Relaxed structures from a DFT study of atomic O adsorbed on θ-TaN(0001), with a full layer of NH in the places of the next N

They can include metastable forms and reference structures, such as a clean host or a free molecule. Learned potentials proposed many of the starting structures, and made any amorphous part.

A slab (H12N48OTa48), relaxed in r2SCAN+rVV10 with the first 36 atoms held:
109
Lattice="10.1499 0 0 -5.0749 8.79 0 0 0 28" pbc="T T F"
Ta 0 0 5
Ta 5.075 0 5
Ta 2.537 1.465 5
Ta 7.612 1.465 5
Ta 0 2.93 5
Ta 5.075 2.93 5
Ta -2.537 4.395 5
Ta 2.537 4.395 5
Ta 0 5.86 5
Ta 5.075 5.86 5
Ta -2.537 7.325 5
Ta 2.537 7.325 5
N 3.383 0 6.44
N 8.458 0 6.44
N 0.846 1.465 6.44
N 5.921 1.465 6.44
N -1.692 2.93 6.44
N 3.383 2.93 6.44
N 0.846 4.395 6.44
N 5.921 4.395 6.44
N -1.692 5.86 6.44
N 3.383 5.86 6.44
N -4.229 7.325 6.44
N 0.846 7.325 6.44
Ta 0 0 7.88
Ta 5.075 0 7.88
Ta 2.537 1.465 7.88
Ta 7.612 1.465 7.88
Ta 0 2.93 7.88
Ta 5.075 2.93 7.88
Ta -2.537 4.395 7.88
Ta 2.537 4.395 7.88
Ta 0 5.86 7.88
Ta 5.075 5.86 7.88
Ta -2.537 7.325 7.88
Ta 2.537 7.325 7.88
N 8.457 -0.001 9.314
N 0.845 1.463 9.311
N 5.921 1.463 9.314
N 3.384 2.93 9.311
N 8.456 2.929 9.313
N 0.844 4.396 9.313
N 5.921 4.395 9.314
N -1.693 5.86 9.313
N 3.384 5.861 9.313
N -4.229 7.323 9.315
N 0.845 7.325 9.313
N -1.69 8.787 9.313
Ta 0.001 -0.001 10.767
Ta 5.073 0.002 10.772
Ta 2.537 1.464 10.761
Ta 7.614 1.464 10.773
Ta 0 2.93 10.764
Ta 5.074 2.928 10.767
Ta 2.536 4.394 10.764
Ta 7.612 4.394 10.771
Ta -0.001 5.86 10.77
Ta 5.075 5.858 10.772
Ta -2.538 7.327 10.772
Ta 2.538 7.325 10.771
N 0.851 1.472 12.131
N 3.372 2.927 12.131
N 3.379 0.006 12.182
N 5.92 1.466 12.18
N -1.683 2.926 12.183
N 0.849 4.386 12.171
N 5.918 4.389 12.179
N 3.382 5.849 12.182
N -1.695 5.862 12.18
N 0.845 7.327 12.179
N 5.918 7.325 12.18
N 3.388 8.788 12.179
Ta 5.076 0.001 13.639
Ta 7.63 1.455 13.641
Ta -2.535 4.397 13.638
Ta 5.072 5.841 13.641
Ta -0.014 5.88 13.639
Ta -2.542 7.323 13.64
Ta 2.53 7.321 13.639
Ta 0.01 0.003 13.669
Ta 2.52 1.498 13.693
Ta 0.032 2.918 13.657
Ta 5.064 2.922 13.67
Ta 2.532 4.365 13.653
N 0.806 1.431 14.778
N 3.428 2.945 14.779
N 5.95 1.447 14.871
N 8.438 2.933 14.87
N 0.819 4.44 14.851
N 5.941 4.406 14.868
N -1.693 5.861 14.871
N 3.389 5.875 14.87
N 0.844 7.326 14.871
N 5.919 7.291 14.872
N -1.674 8.756 14.867
N 3.361 8.775 14.869
H 3.371 0.02 15.879
H 5.942 1.49 15.883
H -1.67 2.943 15.882
H 0.863 4.37 15.866
H 5.927 4.385 15.88
H 3.369 5.842 15.883
H -1.684 5.86 15.883
H 0.85 7.317 15.883
H 5.891 7.319 15.883
H 3.39 8.772 15.88
H 1.261 2.199 16.686
H 2.547 2.942 16.668
O 1.796 2.771 17.258

A slab (H12N48Ta48), relaxed in r2SCAN+rVV10 with the first 36 atoms held:
108
Lattice="10.1499 0 0 -5.0749 8.79 0 0 0 28" pbc="T T F"
Ta 0 0 5
Ta 5.075 0 5
Ta 2.537 1.465 5
Ta 7.612 1.465 5
Ta 0 2.93 5
Ta 5.075 2.93 5
Ta -2.537 4.395 5
Ta 2.537 4.395 5
Ta 0 5.86 5
Ta 5.075 5.86 5
Ta -2.537 7.325 5
Ta 2.537 7.325 5
N 3.383 0 6.44
N 8.458 0 6.44
N 0.846 1.465 6.44
N 5.921 1.465 6.44
N -1.692 2.93 6.44
N 3.383 2.93 6.44
N 0.846 4.395 6.44
N 5.921 4.395 6.44
N -1.692 5.86 6.44
N 3.383 5.86 6.44
N -4.229 7.325 6.44
N 0.846 7.325 6.44
Ta 0 0 7.88
Ta 5.075 0 7.88
Ta 2.537 1.465 7.88
Ta 7.612 1.465 7.88
Ta 0 2.93 7.88
Ta 5.075 2.93 7.88
Ta -2.537 4.395 7.88
Ta 2.537 4.395 7.88
Ta 0 5.86 7.88
Ta 5.075 5.86 7.88
Ta -2.537 7.325 7.88
Ta 2.537 7.325 7.88
N 8.462 -0.001 9.309
N 0.843 1.461 9.309
N 5.923 1.469 9.305
N -1.698 2.94 9.327
N 3.38 2.933 9.309
N 0.84 4.395 9.306
N 5.933 4.395 9.327
N -1.698 5.849 9.326
N 3.38 5.856 9.308
N -4.227 7.32 9.306
N 0.843 7.328 9.309
N -1.688 8.789 9.309
Ta 5.083 0.014 10.759
Ta 2.537 1.466 10.757
Ta 7.624 1.464 10.762
Ta -0.005 2.919 10.762
Ta 5.068 2.939 10.762
Ta 2.521 4.395 10.759
Ta -0.005 5.87 10.763
Ta 5.067 5.851 10.762
Ta -2.527 7.326 10.763
Ta 2.538 7.325 10.757
Ta -5.068 8.776 10.759
Ta -2.538 4.396 10.888
N 8.506 2.844 12.143
N 5.823 4.393 12.143
N -1.645 5.942 12.145
N 3.391 0.001 12.166
N 0.845 1.458 12.167
N 5.937 1.492 12.18
N 3.376 2.934 12.167
N 0.814 4.394 12.179
N 3.377 5.855 12.167
N 0.843 7.332 12.166
N 5.936 7.297 12.179
N 3.39 8.786 12.167
Ta 5.094 0.035 13.619
Ta 7.667 1.444 13.621
Ta 2.538 1.463 13.607
Ta -0.011 2.869 13.621
Ta 5.029 2.967 13.621
Ta 2.497 4.395 13.619
Ta 5.028 5.82 13.621
Ta -0.01 5.919 13.622
Ta -2.481 7.346 13.622
Ta 2.535 7.325 13.607
Ta -5.055 8.755 13.619
N 3.4 0.026 14.848
N 0.861 1.435 14.848
N 5.968 1.548 14.836
N 3.348 2.929 14.847
N 0.748 4.392 14.835
N 3.35 5.858 14.848
N 5.967 7.238 14.835
N 0.86 7.353 14.848
N 3.4 8.76 14.847
N -1.593 2.758 15.08
N 5.723 4.395 15.082
N -1.594 6.029 15.083
Ta 7.611 4.392 15.497
H 5.995 1.593 15.85
H 0.692 4.393 15.848
H 5.996 7.191 15.848
H 3.337 0.021 15.858
H 0.891 1.5 15.858
H 3.387 2.878 15.857
H 3.391 5.916 15.858
H 0.887 7.294 15.858
H 3.336 8.768 15.857
H -1.324 2.299 15.966
H 5.192 4.399 15.967
H -1.327 6.492 15.965

A slab (H12N48OTa48), relaxed in rev-vdW-DF2 with the first 36 atoms held:
109
Lattice="10.1844 0 0 -5.0922 8.8199 0 0 0 28.0952" pbc="T T F"
Ta 0 0 5.017
Ta 5.092 0 5.017
Ta 2.546 1.47 5.017
Ta 7.638 1.47 5.017
Ta 0 2.94 5.017
Ta 5.092 2.94 5.017
Ta -2.546 4.41 5.017
Ta 2.546 4.41 5.017
Ta 0 5.88 5.017
Ta 5.092 5.88 5.017
Ta -2.546 7.35 5.017
Ta 2.546 7.35 5.017
N 3.394 0 6.462
N 8.487 0 6.462
N 0.849 1.47 6.462
N 5.941 1.47 6.462
N -1.698 2.94 6.462
N 3.395 2.94 6.462
N 0.849 4.41 6.462
N 5.941 4.41 6.462
N -1.698 5.88 6.462
N 3.394 5.88 6.462
N -4.243 7.35 6.462
N 0.849 7.35 6.462
Ta 0 0 7.907
Ta 5.092 0 7.907
Ta 2.546 1.47 7.907
Ta 7.638 1.47 7.907
Ta 0 2.94 7.907
Ta 5.092 2.94 7.907
Ta -2.546 4.41 7.907
Ta 2.546 4.41 7.907
Ta 0 5.88 7.907
Ta 5.092 5.88 7.907
Ta -2.546 7.35 7.907
Ta 2.546 7.35 7.907
N 8.491 0 9.341
N 0.846 1.466 9.341
N 5.943 1.474 9.337
N 3.393 2.943 9.341
N 0.844 4.41 9.337
N 3.393 5.875 9.34
N -4.241 7.346 9.337
N 0.846 7.353 9.341
N -1.693 8.819 9.341
N -1.705 2.953 9.36
N 5.956 4.41 9.36
N -1.705 5.867 9.36
Ta 5.1 0.013 10.793
Ta 2.545 1.471 10.791
Ta 7.648 1.469 10.799
Ta -0.004 2.93 10.799
Ta 5.086 2.948 10.799
Ta 2.531 4.41 10.793
Ta -0.004 5.889 10.799
Ta 5.086 5.872 10.799
Ta -2.537 7.351 10.799
Ta 2.546 7.35 10.791
Ta -5.085 8.807 10.793
Ta -2.546 4.411 10.928
N 3.402 0.001 12.204
N 0.848 1.465 12.205
N 5.955 1.494 12.219
N 3.39 2.945 12.205
N 8.535 2.854 12.193
N 0.821 4.41 12.218
N 5.843 4.409 12.193
N 3.39 5.876 12.205
N -1.65 5.962 12.195
N -4.229 7.327 12.218
N 0.846 7.357 12.204
N 3.401 8.818 12.205
Ta 2.547 1.469 13.648
Ta 2.544 7.35 13.648
Ta 5.11 0.032 13.659
Ta 7.688 1.448 13.662
Ta -0.006 2.884 13.662
Ta 5.048 2.972 13.662
Ta 2.509 4.41 13.66
Ta 5.047 5.847 13.662
Ta -0.005 5.936 13.663
Ta -2.495 7.373 13.663
Ta -5.073 8.788 13.66
N 3.408 0.025 14.896
N 0.864 1.446 14.896
N 5.985 1.547 14.883
N 3.365 2.938 14.896
N 0.759 4.408 14.883
N 3.366 5.881 14.896
N 5.984 7.271 14.883
N 0.864 7.374 14.896
N 3.408 8.793 14.896
N -1.599 2.771 15.13
N 5.745 4.411 15.131
N -1.6 6.048 15.13
Ta 7.638 4.408 15.753
H 3.342 0.034 15.916
H 0.909 1.505 15.915
H 6.01 1.59 15.905
H -1.27 2.207 15.923
H 3.395 2.877 15.915
H 0.706 4.41 15.905
H 5.094 4.415 15.924
H 3.395 5.949 15.915
H -1.274 6.613 15.922
H -4.172 7.227 15.905
H 0.905 7.321 15.916
H 3.34 8.789 15.915
O 7.637 4.41 17.498

A slab (H12N48OTa48), relaxed in vdW-DF2 with the first 36 atoms held:
109
Lattice="10.427 0 0 -5.2135 9.03 0 0 0 28.7644" pbc="T T F"
Ta 0 0 5.137
Ta 5.214 0 5.137
Ta 2.606 1.505 5.137
Ta 7.82 1.505 5.137
Ta 0 3.01 5.137
Ta 5.214 3.01 5.137
Ta -2.606 4.515 5.137
Ta 2.606 4.515 5.137
Ta 0 6.02 5.137
Ta 5.213 6.02 5.137
Ta -2.606 7.525 5.137
Ta 2.606 7.525 5.137
N 3.475 0 6.616
N 8.689 0 6.616
N 0.869 1.505 6.616
N 6.083 1.505 6.616
N -1.738 3.01 6.616
N 3.475 3.01 6.616
N 0.869 4.515 6.616
N 6.083 4.515 6.616
N -1.738 6.02 6.616
N 3.475 6.02 6.616
N -4.345 7.525 6.616
N 0.869 7.525 6.616
Ta 0 0 8.095
Ta 5.214 0 8.095
Ta 2.606 1.505 8.095
Ta 7.82 1.505 8.095
Ta 0 3.01 8.095
Ta 5.214 3.01 8.095
Ta -2.606 4.515 8.095
Ta 2.606 4.515 8.095
Ta 0 6.02 8.095
Ta 5.213 6.02 8.095
Ta -2.606 7.525 8.095
Ta 2.606 7.525 8.095
N 3.48 0 9.563
N 8.693 -0.001 9.563
N 0.866 1.5 9.563
N 6.085 1.51 9.558
N -1.744 3.02 9.582
N 3.473 3.013 9.563
N 0.863 4.515 9.559
N 6.094 4.515 9.582
N -1.744 6.009 9.581
N 3.472 6.015 9.562
N -4.342 7.52 9.559
N 0.866 7.529 9.563
Ta 2.606 1.506 11.05
Ta 2.607 7.525 11.05
Ta 5.223 0.017 11.05
Ta 7.833 1.505 11.057
Ta -0.006 2.999 11.057
Ta 5.207 3.021 11.057
Ta 2.588 4.515 11.05
Ta -0.006 6.03 11.057
Ta 5.207 6.01 11.057
Ta -2.595 7.525 11.057
Ta -5.204 9.014 11.05
Ta -2.607 4.516 11.196
N 3.485 0.003 12.494
N 0.868 1.496 12.495
N 6.101 1.536 12.51
N 8.739 2.922 12.485
N 3.467 3.015 12.495
N 0.833 4.515 12.509
N 5.982 4.514 12.485
N 3.468 6.014 12.495
N -1.689 6.104 12.488
N -4.327 7.495 12.509
N 0.867 7.535 12.494
N 3.484 9.026 12.495
Ta 5.236 0.039 13.985
Ta 2.607 1.504 13.978
Ta 7.882 1.471 13.988
Ta -0.002 2.938 13.988
Ta 5.153 3.046 13.988
Ta 2.561 4.515 13.986
Ta 5.153 5.982 13.988
Ta -0.001 6.092 13.989
Ta 2.605 7.525 13.978
Ta -2.544 7.56 13.989
Ta -5.19 8.991 13.986
N 3.497 0.031 15.238
N 0.884 1.47 15.237
N 6.141 1.608 15.208
N 3.437 3.013 15.237
N 0.748 4.513 15.209
N 3.438 6.016 15.237
N 6.141 7.42 15.209
N 0.885 7.559 15.238
N 3.497 8.998 15.237
N -1.652 2.862 15.49
N 5.912 4.515 15.491
N -1.652 6.168 15.492
H 6.169 1.655 16.225
Ta -2.606 4.515 16.171
H 0.69 4.514 16.226
H -4.256 7.37 16.226
H 3.44 0.029 16.253
H 0.914 1.527 16.252
H -1.328 2.298 16.278
H 3.469 2.962 16.252
H 5.262 4.515 16.279
H 3.472 6.069 16.252
H -1.327 6.732 16.279
H 0.912 7.508 16.253
H 3.437 9.001 16.252
O 7.819 4.515 17.938

A slab (H12N48OTa48), relaxed in RPBE with the first 36 atoms held:
109
Lattice="10.2676 0 0 -5.1338 8.892 0 0 0 28.3248" pbc="T T F"
Ta 0 0 5.058
Ta 5.134 0 5.058
Ta 2.566 1.482 5.058
Ta 7.7 1.482 5.058
Ta 0 2.964 5.058
Ta 5.134 2.964 5.058
Ta -2.566 4.446 5.058
Ta 2.566 4.446 5.058
Ta 0 5.928 5.058
Ta 5.134 5.928 5.058
Ta -2.566 7.41 5.058
Ta 2.566 7.41 5.058
N 3.422 0 6.515
N 8.556 0 6.515
N 0.856 1.482 6.515
N 5.99 1.482 6.515
N -1.712 2.964 6.515
N 3.422 2.964 6.515
N 0.856 4.446 6.515
N 5.99 4.446 6.515
N -1.712 5.928 6.515
N 3.422 5.928 6.515
N -4.278 7.41 6.515
N 0.856 7.41 6.515
Ta 0 0 7.971
Ta 5.134 0 7.971
Ta 2.566 1.482 7.971
Ta 7.7 1.482 7.971
Ta 0 2.964 7.971
Ta 5.134 2.964 7.971
Ta -2.566 4.446 7.971
Ta 2.566 4.446 7.971
Ta 0 5.928 7.971
Ta 5.134 5.928 7.971
Ta -2.566 7.41 7.971
Ta 2.566 7.41 7.971
N 8.56 0 9.417
N 0.853 1.478 9.417
N 5.992 1.486 9.412
N -1.718 2.975 9.437
N 3.42 2.967 9.417
N 0.85 4.446 9.413
N 6.003 4.446 9.437
N -1.718 5.915 9.436
N 3.42 5.923 9.416
N -4.276 7.405 9.413
N 0.852 7.413 9.417
N -1.707 8.891 9.417
Ta 5.143 0.015 10.881
Ta 2.566 1.482 10.879
Ta 7.713 1.481 10.887
Ta -0.005 2.953 10.887
Ta 5.127 2.974 10.887
Ta 2.55 4.446 10.881
Ta -0.005 5.938 10.888
Ta 5.127 5.918 10.887
Ta -2.556 7.411 10.888
Ta 2.567 7.41 10.879
Ta -5.126 8.877 10.881
Ta -2.567 4.447 11.019
N 3.431 0.002 12.302
N 0.855 1.474 12.304
N 6.005 1.507 12.32
N 8.607 2.873 12.293
N 3.415 2.968 12.303
N 0.825 4.446 12.319
N 5.886 4.445 12.293
N 3.416 5.923 12.304
N -1.662 6.014 12.295
N -4.263 7.384 12.319
N 0.853 7.418 12.302
N 3.43 8.888 12.303
Ta 5.153 0.034 13.769
Ta 2.567 1.481 13.759
Ta 7.756 1.451 13.774
Ta -0.002 2.898 13.774
Ta 5.079 2.996 13.774
Ta 2.527 4.446 13.77
Ta 5.079 5.893 13.774
Ta -0.001 5.992 13.775
Ta -2.51 7.441 13.775
Ta 2.565 7.41 13.759
Ta -5.114 8.857 13.77
N 3.44 0.029 15.014
N 0.871 1.451 15.013
N 6.039 1.569 14.992
N 3.386 2.964 15.013
N 0.753 4.443 14.992
N 3.387 5.926 15.013
N 6.039 7.32 14.992
N 0.872 7.44 15.014
N 3.44 8.861 15.013
N -1.62 2.805 15.257
N 5.806 4.446 15.258
N -1.62 6.085 15.259
Ta 7.7 4.445 15.915
H 3.378 0.036 16.03
H 0.912 1.507 16.029
H 6.065 1.612 16.01
H 8.975 2.237 16.043
H 3.414 2.905 16.029
H 0.7 4.445 16.011
H 5.152 4.446 16.044
H 3.417 5.988 16.029
H -1.292 6.653 16.044
H -4.201 7.276 16.011
H 0.91 7.389 16.03
H 3.376 8.855 16.029
O 7.698 4.444 17.666
